Relaxed point defects in SiC (P63mc)

Each is one defect in a periodic cell, named by the atoms that it adds and removes. Nearby atoms may have rearranged, and its site needn't be the most stable one. Unless it was free, the lattice is the bulk crystal's, which may come from another functional.

As in place of one C atom (AsC53Si54, atomic moments summing to 0.2 μB), relaxed in HSE06:
108
Lattice="9.2355 0 0 4.6177 7.9982 0 0 0 15.1058" pbc="T T T"
Si 1.559 2.673 0.042
Si 4.613 2.659 -0.001
Si 7.667 2.674 0.042
Si 3.074 5.325 -0.001
Si 6.152 5.325 0
Si 9.23 5.325 0.001
Si 4.614 7.962 0.042
Si 7.692 7.99 0
Si 10.77 7.991 0
C 3.085 1.768 0.642
C 6.147 1.769 0.641
C 9.234 1.773 0.629
C 4.615 4.439 0.628
C 7.694 4.449 0.644
C 10.773 4.449 0.643
C 6.163 7.099 0.643
C 9.234 7.105 0.627
C 12.304 7.1 0.641
Si 3.085 1.776 2.523
Si 6.157 1.777 2.522
Si 9.239 1.778 2.522
Si 4.62 4.444 2.516
Si 7.699 4.448 2.525
Si 10.778 4.448 2.523
Si 6.163 7.108 2.524
Si 9.238 7.11 2.514
Si 12.314 7.108 2.522
C 1.545 0.893 3.141
C 4.624 0.892 3.137
C 7.702 0.892 3.139
C 3.085 3.559 3.141
C 6.162 3.559 3.14
C 9.241 3.558 3.142
C 4.623 6.223 3.14
C 7.703 6.225 3.139
C 10.78 6.225 3.137
Si 1.552 0.898 5.028
Si 4.628 0.898 5.016
Si 7.706 0.897 5.026
Si 3.091 3.564 5.028
Si 6.165 3.565 5.027
Si 9.247 3.565 5.029
Si 4.628 6.227 5.027
Si 7.708 6.23 5.018
Si 10.786 6.229 5.016
C 0.014 0.01 5.645
C 3.101 0.009 5.628
C 6.164 0.008 5.625
C 1.555 2.679 5.647
C 4.632 2.677 5.649
C 7.708 2.679 5.645
C 3.091 5.345 5.649
C 6.172 5.345 5.647
C 9.251 5.353 5.628
Si 1.551 2.674 7.54
Si 4.627 2.672 7.543
Si 7.698 2.677 7.533
Si 3.087 5.34 7.543
Si 6.168 5.34 7.539
Si 9.241 5.358 7.51
Si 4.627 7.996 7.533
Si 7.72 7.991 7.509
Si 10.766 7.994 7.503
C 1.569 0.875 8.116
C 7.675 0.877 8.118
C 9.239 3.587 8.115
C 4.625 0.89 8.163
C 3.085 3.559 8.173
C 6.162 3.559 8.175
C 4.624 6.224 8.175
C 7.701 6.223 8.158
C 10.779 6.227 8.162
Si 9.233 3.852 9.949
Si 1.793 0.735 9.951
Si 7.465 0.751 9.959
Si 4.614 0.883 10.061
Si 3.081 3.552 10.06
Si 6.147 3.553 10.061
Si 4.615 6.207 10.062
Si 7.71 6.225 10.05
Si 10.769 6.216 10.059
C 3.117 1.775 10.698
C 6.115 1.776 10.691
As 9.245 1.781 10.696
C 4.613 4.434 10.69
C 7.661 4.471 10.697
C 10.798 4.471 10.698
C 6.167 7.058 10.696
C 9.238 7.108 10.696
C 12.297 7.065 10.691
Si 3.077 1.764 12.589
Si 6.146 1.765 12.585
Si 4.611 4.433 12.578
Si 7.685 4.439 12.589
Si 10.769 4.44 12.589
Si 6.152 7.093 12.588
Si 9.231 7.102 12.58
Si 12.303 7.097 12.585
Si 9.226 1.765 12.903
C 4.608 2.652 13.21
C 6.147 5.319 13.214
C 9.224 5.319 13.21
C 12.304 5.32 13.211
C 7.684 7.984 13.21
C 10.766 7.986 13.211
C 1.559 2.671 13.269
C 7.655 2.672 13.269
C 4.609 7.948 13.268

As in place of one C atom (AsC53Si54, charge -1), relaxed in HSE06:
108
Lattice="9.2355 0 0 4.6177 7.9982 0 0 0 15.1058" pbc="T T T"
Si 1.549 2.666 0.034
Si 7.664 2.668 0.034
Si 4.608 7.961 0.033
C 3.078 1.764 0.641
C 6.141 1.765 0.64
C 9.227 1.768 0.635
C 4.609 4.434 0.627
C 7.687 4.443 0.645
C 10.766 4.443 0.642
C 6.156 7.095 0.644
C 9.227 7.1 0.626
C 12.298 7.096 0.64
Si 3.079 1.774 2.521
Si 6.152 1.775 2.52
Si 9.234 1.776 2.524
Si 4.615 4.442 2.513
Si 7.695 4.446 2.524
Si 10.772 4.445 2.522
Si 6.158 7.107 2.524
Si 9.233 7.108 2.513
Si 12.309 7.106 2.52
C 1.541 0.891 3.144
C 4.619 0.89 3.136
C 7.697 0.891 3.14
C 3.08 3.557 3.139
C 6.157 3.557 3.138
C 9.237 3.557 3.144
C 4.619 6.222 3.138
C 7.698 6.223 3.14
C 10.776 6.223 3.136
Si 1.55 0.898 5.035
Si 4.624 0.899 5.019
Si 7.702 0.898 5.03
Si 3.087 3.565 5.031
Si 6.161 3.565 5.029
Si 9.244 3.568 5.036
Si 4.624 6.228 5.029
Si 7.706 6.232 5.025
Si 10.781 6.23 5.02
C 0.01 0.01 5.642
C 3.099 0.011 5.63
C 6.16 0.009 5.624
C 1.554 2.681 5.646
C 4.628 2.678 5.647
C 7.704 2.68 5.642
C 3.088 5.345 5.647
C 6.168 5.345 5.643
C 9.249 5.355 5.631
Si 0.006 0.001 7.536
Si 1.542 2.671 7.548
Si 4.625 2.671 7.549
Si 7.698 2.675 7.537
Si 3.084 5.341 7.548
Si 6.165 5.341 7.541
Si 9.233 5.354 7.528
Si 7.712 7.988 7.525
Si 10.763 7.994 7.509
C 1.561 0.876 8.109
C 7.67 0.876 8.116
C 9.234 3.579 8.107
C 7.692 6.219 8.146
C 4.623 0.89 8.158
C 3.082 3.558 8.169
C 6.159 3.558 8.174
C 4.62 6.224 8.174
C 10.778 6.226 8.156
Si 1.816 0.713 9.939
Si 9.227 3.883 9.936
Si 7.455 0.744 9.959
Si 7.718 6.227 10.039
Si 4.6 0.873 10.059
Si 3.073 3.545 10.062
Si 6.139 3.546 10.065
Si 4.606 6.202 10.066
Si 10.753 6.207 10.056
C 3.111 1.774 10.7
C 6.108 1.77 10.686
As 9.25 1.783 10.665
C 4.605 4.427 10.683
C 7.646 4.468 10.697
C 10.798 4.464 10.7
C 6.158 7.043 10.694
C 9.238 7.107 10.701
C 12.29 7.058 10.685
Si 3.07 1.76 12.579
Si 6.141 1.759 12.572
Si 4.605 4.427 12.566
Si 7.671 4.429 12.579
Si 10.765 4.433 12.58
Si 6.138 7.082 12.577
Si 9.227 7.097 12.572
Si 12.298 7.09 12.571
Si 9.216 1.757 12.872
C 4.601 2.645 13.21
C 6.14 5.312 13.216
C 9.214 5.31 13.207
C 12.296 5.313 13.211
C 7.674 7.976 13.208
C 10.76 7.979 13.21
C 1.547 2.661 13.267
C 7.65 2.664 13.266
C 4.601 7.943 13.265
Si 4.606 2.654 15.098
Si 6.146 5.32 15.1
Si 9.223 5.319 15.098
Si 12.302 5.32 15.098
Si 7.684 7.985 15.098
Si 10.763 7.986 15.098

N in place of one Si atom (C54NSi53, charge +1), loosely relaxed in r2SCAN:
108
Lattice="9.2355 0 0 4.6177 7.9982 0 0 0 15.1058" pbc="T T T"
C 3.067 1.778 0.6
C 6.163 1.778 0.599
C 4.615 4.441 0.627
C 7.696 4.431 0.601
C 10.77 4.431 0.6
C 6.147 7.113 0.601
C 9.234 7.107 0.618
C 12.318 7.113 0.6
C 9.233 1.775 0.655
Si 3.074 1.781 2.509
Si 6.163 1.781 2.509
Si 9.237 1.778 2.539
Si 4.619 4.444 2.518
Si 7.697 4.439 2.509
Si 10.776 4.438 2.51
Si 6.154 7.113 2.509
Si 9.237 7.11 2.51
Si 12.32 7.113 2.509
C 1.544 0.89 3.142
C 4.621 0.893 3.129
C 7.698 0.891 3.142
C 3.081 3.557 3.136
C 6.162 3.557 3.137
C 9.239 3.559 3.142
C 4.621 6.226 3.137
C 7.699 6.223 3.129
C 10.779 6.223 3.129
Si 1.545 0.894 5.036
Si 4.624 0.897 5.031
Si 7.703 0.894 5.035
Si 3.082 3.559 5.031
Si 6.165 3.559 5.031
Si 9.242 3.559 5.036
Si 4.624 6.228 5.031
Si 7.7 6.225 5.031
Si 10.783 6.225 5.031
C 0.009 0.01 5.665
C 3.084 0.01 5.662
C 6.169 0.01 5.663
C 1.547 2.673 5.666
C 4.627 2.675 5.653
C 7.707 2.673 5.665
C 3.089 5.339 5.652
C 6.165 5.339 5.653
C 9.245 5.336 5.663
Si 4.623 2.673 7.545
Si 3.085 5.336 7.544
Si 6.161 5.336 7.544
Si 0.006 0.006 7.562
Si 3.08 0.007 7.562
Si 6.167 0.007 7.562
Si 1.544 2.67 7.563
Si 7.702 2.671 7.562
Si 9.241 5.333 7.562
C 1.525 0.901 8.223
C 4.621 0.895 8.181
C 7.716 0.901 8.22
C 9.239 3.537 8.223
C 3.082 3.558 8.18
C 6.159 3.558 8.181
C 4.621 6.222 8.18
C 7.697 6.222 8.181
C 10.781 6.222 8.181
Si 1.545 0.885 10.123
Si 4.617 0.886 10.059
Si 7.689 0.885 10.121
Si 3.081 3.556 10.061
Si 6.153 3.557 10.061
Si 9.235 3.562 10.123
Si 4.618 6.216 10.06
Si 7.699 6.222 10.059
Si 10.772 6.222 10.059
C 3.082 1.777 10.693
C 6.148 1.778 10.693
C 4.615 4.441 10.691
C 7.688 4.447 10.692
C 10.777 4.446 10.693
C 6.156 7.1 10.693
C 9.233 7.107 10.687
C 12.31 7.1 10.692
C 9.232 1.774 10.92
Si 3.051 1.742 12.561
Si 6.174 1.742 12.56
N 9.23 1.774 12.577
Si 4.611 4.437 12.571
Si 7.726 4.437 12.56
Si 10.733 4.435 12.56
Si 6.168 7.136 12.56
Si 9.23 7.104 12.568
Si 12.292 7.138 12.56
C 9.226 0.188 13.143
C 7.859 2.558 13.142
C 10.597 2.561 13.142
C 4.607 2.662 13.206
C 3.073 5.32 13.206
C 6.145 5.322 13.206
C 9.226 5.336 13.2
C 7.697 7.984 13.201
C 10.757 7.985 13.2
Si 9.23 0.038 15.095
Si 7.728 2.64 15.095
Si 10.733 2.64 15.095
Si 4.612 2.666 15.101
Si 3.077 5.325 15.102
Si 6.148 5.325 15.103
Si 9.23 5.331 15.094
Si 7.694 7.991 15.095
Si 10.767 7.992 15.094

N in place of one Si atom (C54NSi53, charge -1), loosely relaxed in r2SCAN:
108
Lattice="9.2355 0 0 4.6177 7.9982 0 0 0 15.1058" pbc="T T T"
C 3.101 1.773 0.644
C 6.184 1.777 0.602
C 9.275 1.8 0.627
C 4.622 4.445 0.622
C 7.702 4.424 0.587
C 10.783 4.463 0.643
C 6.144 7.123 0.587
C 9.235 7.108 0.621
C 12.329 7.132 0.602
Si 3.088 1.777 2.51
Si 6.169 1.778 2.496
Si 9.246 1.784 2.504
Si 4.619 4.444 2.505
Si 7.7 4.433 2.49
Si 10.78 4.452 2.51
Si 6.15 7.118 2.49
Si 9.239 7.111 2.503
Si 12.32 7.12 2.496
C 1.546 0.892 3.141
C 4.629 0.89 3.143
C 7.707 0.896 3.141
C 3.083 3.558 3.146
C 6.162 3.555 3.134
C 9.242 3.56 3.141
C 4.62 6.226 3.134
C 7.696 6.221 3.122
C 10.781 6.231 3.143
Si 1.537 0.891 5.03
Si 4.619 0.89 5.032
Si 7.698 0.891 5.031
Si 3.078 3.556 5.032
Si 6.159 3.554 5.026
Si 9.235 3.554 5.03
Si 4.617 6.225 5.025
Si 7.691 6.22 5.025
Si 10.775 6.223 5.032
C 0.003 0.005 5.662
C 3.073 0.004 5.664
C 6.159 0.003 5.659
C 1.54 2.669 5.668
C 4.621 2.67 5.657
C 7.7 2.67 5.663
C 3.082 5.337 5.657
C 6.157 5.334 5.653
C 9.234 5.329 5.664
Si 3.057 0 7.573
Si 9.222 0.001 7.564
Si 4.609 2.663 7.554
Si 7.689 2.656 7.565
Si 10.764 2.661 7.574
Si 6.148 5.328 7.551
Si 9.224 5.316 7.573
Si 12.306 5.328 7.554
Si 10.759 7.991 7.554
C 1.504 0.896 8.233
C 4.599 0.882 8.18
C 7.678 0.879 8.184
C 6.147 3.549 8.181
C 9.224 3.521 8.233
C 3.07 3.551 8.186
C 4.608 6.216 8.181
C 7.681 6.213 8.187
C 10.759 6.209 8.181
Si 4.588 0.88 10.073
Si 7.654 0.863 10.084
Si 3.067 3.547 10.086
Si 6.142 3.541 10.074
Si 4.599 6.213 10.074
Si 7.68 6.211 10.079
Si 10.753 6.198 10.073
Si 1.504 0.901 10.163
Si 9.229 3.517 10.163
C 3.069 1.775 10.711
C 6.122 1.759 10.676
C 4.61 4.437 10.695
C 7.68 4.431 10.696
C 10.769 4.434 10.711
C 6.14 7.1 10.696
C 9.214 7.095 10.689
C 12.283 7.085 10.676
C 9.133 1.716 10.889
N 8.731 1.485 12.363
Si 6.156 1.744 12.558
Si 3.07 1.818 12.616
Si 4.622 4.444 12.59
Si 7.745 4.392 12.573
Si 10.807 4.411 12.616
Si 9.216 7.095 12.582
Si 12.288 7.122 12.558
Si 6.14 7.176 12.573
C 9.138 0.168 13.083
C 7.793 2.49 13.083
C 3.08 0.012 13.203
C 4.668 2.664 13.203
C 6.165 5.334 13.197
C 9.249 5.321 13.203
C 3.104 5.373 13.203
C 10.744 7.977 13.193
C 1.71 2.761 13.278
Si 9.23 0.071 15.039
Si 7.755 2.623 15.039
Si 3.08 0.011 15.089
Si 1.585 2.69 15.056
Si 4.629 2.663 15.086
Si 3.083 5.341 15.086
Si 6.157 5.331 15.084
Si 9.247 5.325 15.09
Si 10.77 7.993 15.082

N in place of one Si atom (C54NSi53, atomic moments summing to 0.6 μB), loosely relaxed in r2SCAN:
108
Lattice="9.2355 0 0 4.6177 7.9982 0 0 0 15.1058" pbc="T T T"
C 3.099 1.775 0.634
C 6.181 1.774 0.603
C 9.265 1.794 0.625
C 4.623 4.445 0.623
C 7.699 4.423 0.588
C 10.784 4.46 0.634
C 6.142 7.121 0.588
C 9.233 7.106 0.619
C 12.324 7.13 0.603
Si 3.086 1.778 2.514
Si 6.168 1.777 2.503
Si 9.245 1.783 2.513
Si 4.619 4.444 2.511
Si 7.698 4.433 2.496
Si 10.779 4.45 2.514
Si 6.149 7.116 2.496
Si 9.236 7.11 2.507
Si 12.319 7.119 2.503
C 1.546 0.892 3.139
C 4.627 0.89 3.138
C 7.707 0.895 3.138
C 3.082 3.557 3.143
C 6.161 3.554 3.134
C 9.241 3.56 3.139
C 4.619 6.226 3.134
C 7.694 6.22 3.121
C 10.78 6.229 3.138
Si 1.537 0.89 5.031
Si 4.618 0.889 5.031
Si 7.697 0.891 5.031
Si 3.077 3.555 5.032
Si 6.158 3.553 5.027
Si 9.234 3.554 5.031
Si 4.616 6.224 5.027
Si 7.691 6.219 5.025
Si 10.774 6.223 5.031
C 0.002 0.005 5.662
C 3.074 0.004 5.662
C 6.16 0.004 5.66
C 4.62 2.669 5.653
C 7.699 2.669 5.663
C 10.774 2.668 5.667
C 3.08 5.336 5.653
C 6.156 5.334 5.65
C 9.234 5.33 5.662
Si 4.608 2.662 7.547
Si 6.146 5.327 7.545
Si 12.305 5.328 7.547
Si 7.688 2.658 7.561
Si 10.764 2.661 7.568
Si 9.223 5.318 7.566
Si 7.676 7.997 7.566
Si 10.761 7.992 7.554
Si 13.841 7.997 7.561
C 1.505 0.895 8.23
C 4.599 0.882 8.179
C 7.685 0.883 8.195
C 3.069 3.55 8.182
C 6.145 3.548 8.179
C 9.223 3.523 8.23
C 4.606 6.214 8.179
C 7.68 6.212 8.182
C 10.76 6.209 8.179
Si 1.504 0.887 10.146
Si 4.585 0.874 10.063
Si 7.65 0.861 10.086
Si 3.064 3.546 10.073
Si 6.137 3.541 10.065
Si 9.217 3.524 10.146
Si 4.597 6.209 10.065
Si 7.676 6.208 10.066
Si 10.746 6.198 10.063
C 3.06 1.772 10.705
C 6.117 1.758 10.679
C 4.603 4.434 10.692
C 7.673 4.432 10.692
C 10.761 4.428 10.705
C 6.137 7.094 10.692
C 9.209 7.093 10.687
C 12.279 7.083 10.679
C 9.147 1.724 10.909
N 8.982 1.628 12.47
Si 6.153 1.736 12.556
Si 3.09 1.79 12.594
Si 4.623 4.444 12.58
Si 7.731 4.401 12.564
Si 10.792 4.443 12.594
Si 9.208 7.091 12.575
Si 12.278 7.123 12.556
Si 6.14 7.159 12.563
C 9.147 0.183 13.09
C 7.81 2.492 13.09
C 3.068 0.005 13.203
C 4.658 2.668 13.208
C 6.159 5.331 13.198
C 9.237 5.316 13.202
C 3.102 5.362 13.207
C 10.736 7.972 13.194
C 1.685 2.747 13.268
Si 3.077 0.004 15.093
Si 9.226 0.059 15.054
Si 7.743 2.625 15.054
Si 1.568 2.681 15.096
Si 4.633 2.665 15.098
Si 3.087 5.343 15.098
Si 6.156 5.33 15.088
Si 9.24 5.326 15.093
Si 10.766 7.991 15.086

N in place of one Si atom (C54NSi53, charge +1), loosely relaxed in HSE06:
108
Lattice="9.2355 0 0 4.6177 7.9982 0 0 0 15.1058" pbc="T T T"
C 3.065 1.779 0.599
C 6.166 1.779 0.6
C 9.234 1.775 0.648
C 4.615 4.441 0.627
C 7.696 4.43 0.601
C 10.771 4.43 0.6
C 6.146 7.114 0.601
C 9.233 7.107 0.616
C 12.321 7.114 0.6
Si 3.075 1.779 2.508
Si 6.162 1.779 2.508
Si 9.236 1.778 2.534
Si 4.618 4.443 2.519
Si 7.698 4.439 2.509
Si 10.775 4.44 2.508
Si 6.155 7.113 2.509
Si 9.236 7.109 2.51
Si 12.318 7.112 2.508
C 1.543 0.891 3.142
C 4.621 0.892 3.131
C 7.699 0.89 3.142
C 3.079 3.556 3.137
C 6.163 3.556 3.137
C 9.239 3.558 3.142
C 4.621 6.226 3.137
C 7.698 6.223 3.131
C 10.779 6.223 3.131
Si 1.546 0.895 5.036
Si 4.624 0.896 5.032
Si 7.703 0.894 5.037
Si 3.084 3.56 5.032
Si 6.166 3.56 5.031
Si 9.242 3.56 5.036
Si 4.624 6.228 5.032
Si 7.702 6.226 5.032
Si 10.783 6.226 5.032
C 0.01 0.01 5.663
C 3.085 0.011 5.664
C 6.17 0.01 5.663
C 1.548 2.674 5.662
C 4.628 2.675 5.653
C 7.707 2.674 5.664
C 3.089 5.34 5.654
C 6.167 5.341 5.653
C 9.245 5.337 5.663
Si 4.623 2.672 7.545
Si 3.085 5.336 7.546
Si 6.162 5.337 7.545
Si 0.005 0.007 7.56
Si 3.079 0.008 7.562
Si 6.168 0.008 7.562
Si 1.543 2.67 7.559
Si 7.703 2.669 7.56
Si 9.241 5.331 7.561
C 1.524 0.902 8.22
C 4.621 0.893 8.182
C 7.716 0.901 8.221
C 9.238 3.536 8.22
C 3.081 3.557 8.181
C 6.16 3.558 8.181
C 4.621 6.223 8.181
C 7.698 6.223 8.182
C 10.779 6.223 8.182
Si 1.541 0.887 10.118
Si 4.617 0.888 10.061
Si 7.694 0.887 10.12
Si 3.08 3.556 10.062
Si 6.155 3.557 10.062
Si 9.234 3.557 10.118
Si 4.618 6.217 10.062
Si 7.698 6.222 10.06
Si 10.774 6.221 10.06
C 3.079 1.776 10.696
C 6.15 1.776 10.695
C 4.615 4.441 10.693
C 7.691 4.446 10.696
C 10.774 4.444 10.696
C 6.157 7.103 10.696
C 9.233 7.107 10.689
C 12.31 7.102 10.695
C 9.233 1.775 10.921
Si 3.05 1.748 12.566
Si 6.176 1.745 12.564
N 9.228 1.772 12.575
Si 4.61 4.437 12.574
Si 7.722 4.434 12.565
Si 10.736 4.431 12.566
Si 6.163 7.133 12.565
Si 9.229 7.104 12.571
Si 12.297 7.138 12.565
C 9.227 0.19 13.139
C 7.86 2.558 13.138
C 10.594 2.559 13.136
C 4.609 2.661 13.205
C 3.071 5.321 13.205
C 6.144 5.321 13.205
C 9.226 5.333 13.199
C 7.694 7.986 13.198
C 10.759 7.986 13.199
Si 9.231 0.036 15.089
Si 7.727 2.641 15.088
Si 10.736 2.642 15.086
Si 4.613 2.666 15.1
Si 3.078 5.325 15.1
Si 6.148 5.325 15.101
Si 9.231 5.33 15.094
Si 7.693 7.993 15.094
Si 10.768 7.992 15.095

N in place of one Si atom (C54NSi53, atomic moments summing to 0.6 μB), relaxed in HSE06:
108
Lattice="9.2355 0 0 4.6177 7.9982 0 0 0 15.1058" pbc="T T T"
C 3.098 1.774 0.638
C 6.179 1.776 0.601
C 9.265 1.794 0.621
C 4.621 4.445 0.625
C 7.699 4.422 0.586
C 10.782 4.46 0.637
C 6.141 7.121 0.586
C 9.232 7.106 0.617
C 12.326 7.128 0.601
Si 3.088 1.776 2.517
Si 6.166 1.776 2.5
Si 9.244 1.782 2.51
Si 4.618 4.444 2.513
Si 7.697 4.434 2.493
Si 10.779 4.452 2.517
Si 6.149 7.115 2.493
Si 9.236 7.109 2.506
Si 12.318 7.117 2.5
C 1.545 0.891 3.139
C 4.629 0.887 3.143
C 7.706 0.895 3.138
C 3.081 3.557 3.145
C 6.162 3.553 3.134
C 9.239 3.559 3.138
C 4.619 6.227 3.134
C 7.694 6.22 3.122
C 10.779 6.232 3.143
Si 1.538 0.891 5.031
Si 4.618 0.89 5.035
Si 7.699 0.891 5.031
Si 3.078 3.556 5.034
Si 6.158 3.555 5.027
Si 9.235 3.555 5.03
Si 4.617 6.224 5.027
Si 7.692 6.22 5.025
Si 10.775 6.223 5.035
C 0.003 0.005 5.66
C 3.074 0.004 5.661
C 6.161 0.005 5.66
C 4.621 2.67 5.656
C 7.7 2.67 5.66
C 10.775 2.669 5.664
C 3.081 5.337 5.656
C 6.157 5.334 5.65
C 9.234 5.33 5.661
Si 4.607 2.662 7.55
Si 6.146 5.327 7.546
Si 7.687 2.658 7.558
Si 10.762 2.66 7.565
Si 9.222 5.315 7.565
Si 12.304 5.327 7.55
Si 7.674 7.996 7.565
Si 10.761 7.992 7.555
Si 13.841 7.996 7.559
C 1.504 0.894 8.227
C 4.598 0.881 8.179
C 7.685 0.883 8.193
C 3.066 3.548 8.184
C 6.145 3.548 8.179
C 9.222 3.522 8.227
C 4.605 6.214 8.179
C 7.679 6.211 8.182
C 10.757 6.208 8.179
Si 1.501 0.887 10.142
Si 4.585 0.876 10.065
Si 7.655 0.864 10.084
Si 3.063 3.545 10.075
Si 6.137 3.542 10.067
Si 9.216 3.522 10.142
Si 4.597 6.209 10.067
Si 7.676 6.209 10.067
Si 10.748 6.198 10.065
C 3.057 1.77 10.707
C 6.12 1.757 10.679
C 4.602 4.433 10.694
C 7.675 4.432 10.694
C 10.758 4.427 10.707
C 6.137 7.095 10.694
C 9.209 7.093 10.689
C 12.279 7.085 10.68
C 9.149 1.725 10.907
N 8.988 1.632 12.468
Si 6.161 1.74 12.558
Si 3.096 1.79 12.596
Si 4.621 4.443 12.583
Si 7.724 4.398 12.567
Si 10.795 4.448 12.595
Si 9.208 7.091 12.577
Si 12.285 7.128 12.559
Si 6.134 7.155 12.567
C 9.152 0.186 13.088
C 7.816 2.494 13.087
C 3.065 0.003 13.2
C 4.662 2.665 13.206
C 6.157 5.329 13.198
C 9.233 5.313 13.2
C 3.102 5.366 13.206
C 10.738 7.974 13.193
C 1.692 2.752 13.27
Si 9.225 0.056 15.047
Si 7.74 2.626 15.047
Si 3.076 0.004 15.092
Si 1.571 2.682 15.098
Si 4.629 2.665 15.096
Si 3.085 5.34 15.096
Si 6.154 5.328 15.088
Si 9.239 5.325 15.092
Si 10.767 7.992 15.086

N in place of one Si atom (C54NSi53, charge -1), relaxed in HSE06:
108
Lattice="9.2355 0 0 4.6177 7.9982 0 0 0 15.1058" pbc="T T T"
C 3.101 1.771 0.644
C 6.183 1.779 0.601
C 9.27 1.798 0.623
C 4.621 4.444 0.622
C 7.7 4.423 0.586
C 10.782 4.464 0.643
C 6.143 7.122 0.586
C 9.236 7.108 0.621
C 12.33 7.131 0.601
Si 3.088 1.776 2.51
Si 6.168 1.776 2.495
Si 9.246 1.783 2.502
Si 4.618 4.444 2.505
Si 7.7 4.433 2.487
Si 10.779 4.452 2.51
Si 6.15 7.118 2.487
Si 9.238 7.11 2.504
Si 12.32 7.119 2.494
C 1.546 0.891 3.143
C 4.629 0.89 3.145
C 7.707 0.896 3.141
C 3.082 3.557 3.146
C 6.163 3.555 3.135
C 9.24 3.56 3.142
C 4.621 6.227 3.135
C 7.694 6.22 3.124
C 10.782 6.231 3.145
Si 1.538 0.891 5.031
Si 4.619 0.89 5.033
Si 7.698 0.891 5.031
Si 3.079 3.556 5.033
Si 6.16 3.554 5.026
Si 9.236 3.556 5.031
Si 4.617 6.226 5.027
Si 7.694 6.221 5.026
Si 10.775 6.224 5.033
C 0.004 0.006 5.662
C 3.075 0.005 5.665
C 6.159 0.004 5.661
C 1.541 2.67 5.667
C 4.622 2.67 5.657
C 7.701 2.67 5.661
C 3.082 5.337 5.657
C 6.158 5.335 5.65
C 9.236 5.331 5.665
Si 6.147 5.328 7.549
Si 3.055 0 7.573
Si 9.22 0 7.564
Si 4.609 2.662 7.554
Si 7.688 2.655 7.563
Si 10.763 2.66 7.573
Si 9.222 5.313 7.572
Si 12.305 5.328 7.554
Si 10.758 7.99 7.555
C 1.502 0.896 8.232
C 4.597 0.881 8.181
C 7.676 0.878 8.185
C 3.069 3.549 8.186
C 6.147 3.549 8.181
C 9.222 3.52 8.232
C 4.608 6.215 8.182
C 7.68 6.212 8.186
C 10.758 6.207 8.182
Si 4.588 0.881 10.075
Si 7.659 0.865 10.086
Si 3.066 3.547 10.086
Si 6.142 3.542 10.076
Si 4.601 6.214 10.076
Si 7.681 6.211 10.079
Si 10.753 6.198 10.075
Si 1.503 0.901 10.161
Si 9.228 3.517 10.159
C 3.067 1.774 10.712
C 6.124 1.759 10.675
C 4.609 4.437 10.696
C 7.682 4.432 10.698
C 10.767 4.432 10.712
C 6.142 7.101 10.698
C 9.214 7.096 10.692
C 12.283 7.086 10.676
C 9.137 1.718 10.886
N 8.731 1.485 12.358
Si 6.165 1.746 12.559
Si 3.073 1.819 12.62
Si 4.619 4.443 12.592
Si 7.739 4.391 12.577
Si 10.81 4.413 12.619
Si 9.218 7.096 12.586
Si 12.295 7.129 12.56
Si 6.137 7.172 12.577
C 9.144 0.172 13.081
C 7.799 2.494 13.081
C 3.078 0.01 13.202
C 4.673 2.661 13.199
C 6.162 5.333 13.196
C 9.246 5.319 13.201
C 12.338 5.379 13.199
C 10.747 7.978 13.194
C 1.715 2.763 13.282
Si 9.23 0.067 15.034
Si 7.751 2.625 15.033
Si 3.08 0.009 15.089
Si 1.584 2.689 15.058
Si 4.627 2.663 15.082
Si 3.082 5.34 15.082
Si 6.155 5.33 15.082
Si 9.245 5.325 15.089
Si 10.771 7.994 15.083
